Relaxed structures from a DFT study of N on O's site next to interstitial Li in SiO2 (P3221)

They can include metastable forms, forms that only their symmetry keeps from distorting, and reference structures, such as a clean host or a free molecule. Many lattices were held, and may come from another functional. Learned potentials proposed many of the starting structures, and made any amorphous part.

A supercell with the defect (1 Li, 1 N, 95 O and 48 Si atoms), relaxed in r2SCAN:
145
Lattice="-12.2981 4.2602 0 -2.4596 -12.7805 0 7.3788 4.2602 10.8321" pbc="T T T"
Si -3.61 -6.236 0.005
Si -10.993 -1.998 0.01
Si -6.087 -1.998 0.003
Si -1.143 -1.986 0.001
Si -8.546 2.267 0
O -4.598 -10.265 0.611
O -11.993 -5.982 0.587
O -7.078 -6.037 0.637
O -4.623 -1.749 0.631
O -7.076 2.515 0.613
O -2.153 -5.996 0.663
O -9.535 -1.75 0.658
O -11.987 2.502 0.665
O -4.599 1.789 1.129
O -2.147 -10.996 1.156
O -9.543 -6.753 1.159
O -4.608 -6.758 1.166
O -11.99 -2.495 1.184
O -7.074 -2.507 1.183
O -2.155 -2.478 1.162
O -9.524 1.757 1.184
Si -3.615 -10.777 1.789
Si -11.019 -6.524 1.758
Si -6.073 -6.531 1.8
Si -1.157 -6.525 1.818
Si -8.534 -2.261 1.819
Si -3.622 -2.253 1.794
Si -10.983 1.997 1.827
Si -6.058 2.018 1.766
O -11.591 -7.904 2.353
O -4.131 -3.644 2.433
O -6.565 0.615 2.385
O -1.69 0.618 2.423
O -6.586 -7.913 2.453
O -1.682 -7.91 2.451
O -9.077 -3.635 2.466
O -11.503 0.601 2.462
O -3.562 -9.668 2.965
O -10.949 -5.433 2.952
O -6.014 -5.403 2.96
O -1.08 -5.423 3.009
O 1.387 -1.175 3.017
O -8.45 -1.135 2.985
O -3.572 -1.134 2.958
O -6.001 3.113 2.95
Si -7.532 -8.528 3.612
Si -2.62 -8.533 3.614
Si -10.009 -4.303 3.601
Si -5.071 -4.262 3.594
Si -0.152 -4.262 3.622
Si -7.474 0.021 3.569
Si -2.626 0.007 3.595
Si -9.959 4.257 3.599
O -8.474 -7.38 4.241
O -6.004 -3.115 4.238
O -3.556 1.157 4.24
O -3.549 -7.384 4.259
O -10.979 -3.186 4.26
O -1.037 -3.12 4.311
O -8.426 1.134 4.251
O 1.398 1.121 4.275
O -6.546 -0.6 4.736
O -8.902 3.698 4.675
O -1.68 -9.156 4.771
O -9.08 -4.895 4.78
O -4.137 -4.876 4.762
O 0.839 -4.914 4.764
O -1.7 -0.62 4.756
O -4.142 3.646 4.787
Si 1.239 -6.354 5.423
Si -8.547 -6.281 5.42
Si -3.625 -6.258 5.414
Si -6.067 -1.991 5.395
Li -9.745 0.149 5.425
Si 1.313 2.249 5.428
Si -8.481 2.326 5.444
Si -3.598 2.265 5.419
Si -1.147 -1.966 5.454
O -6.951 2.545 5.967
O -2.122 2.504 6.027
O -7.087 -6.028 6.056
O -2.166 -6.014 6.063
O -4.632 -1.76 6.077
O -9.592 -1.744 6.052
O 0.265 -1.654 6.128
O 2.771 2.516 6.068
O -7.117 -2.478 6.527
O -4.623 -6.753 6.584
O 0.258 -6.801 6.601
N 2.798 -2.564 6.553
O -2.178 -2.503 6.579
O -4.557 1.758 6.619
O 0.317 1.761 6.605
O -7.08 5.997 6.592
Si -6.087 -6.528 7.223
Si -1.204 -6.539 7.249
Si -8.549 -2.258 7.217
Si -3.626 -2.269 7.234
Si 1.343 -2.24 7.222
Si -6.048 2.012 7.194
Si -1.157 1.986 7.219
Si 3.756 1.978 7.233
O 3.218 -7.906 7.829
O 0.681 -3.631 7.8
O -6.606 0.629 7.817
O -1.705 0.604 7.841
O -1.729 -7.93 7.861
O -4.154 -3.66 7.861
O 3.207 0.602 7.861
O -4.137 4.865 7.862
O -6.035 -5.41 8.39
O -1.116 -5.438 8.421
O 3.81 -5.385 8.359
O -3.562 -1.159 8.407
O -6.011 3.11 8.387
O -1.126 3.091 8.403
O 3.839 3.096 8.403
O 1.331 -1.172 8.466
Si 2.309 -8.526 9.022
Si -5.097 -4.263 9.026
Si -0.18 -4.25 9.002
Si -7.547 0.036 8.988
Si -2.62 -0.005 9.027
Si 2.282 -0.015 9.04
Si -0.197 4.243 9.04
Si -5.076 4.254 9.029
O 1.381 -7.366 9.646
O -6.036 -3.109 9.648
O -1.129 -3.134 9.675
O 3.84 -3.089 9.671
O -3.546 1.141 9.683
O 1.356 1.152 9.669
O -5.999 5.411 9.673
O -1.125 5.403 9.669
O 0.801 -4.851 10.147
O -6.612 -0.602 10.147
O -4.17 -4.874 10.201
O -1.668 -0.609 10.187
O 3.248 -0.584 10.213
O -4.142 3.644 10.201
O 0.746 3.646 10.208
O 5.731 3.661 10.177
Si 1.321 -6.23 10.797
Si -6.085 -1.975 10.802
Si -1.159 -2.002 10.823
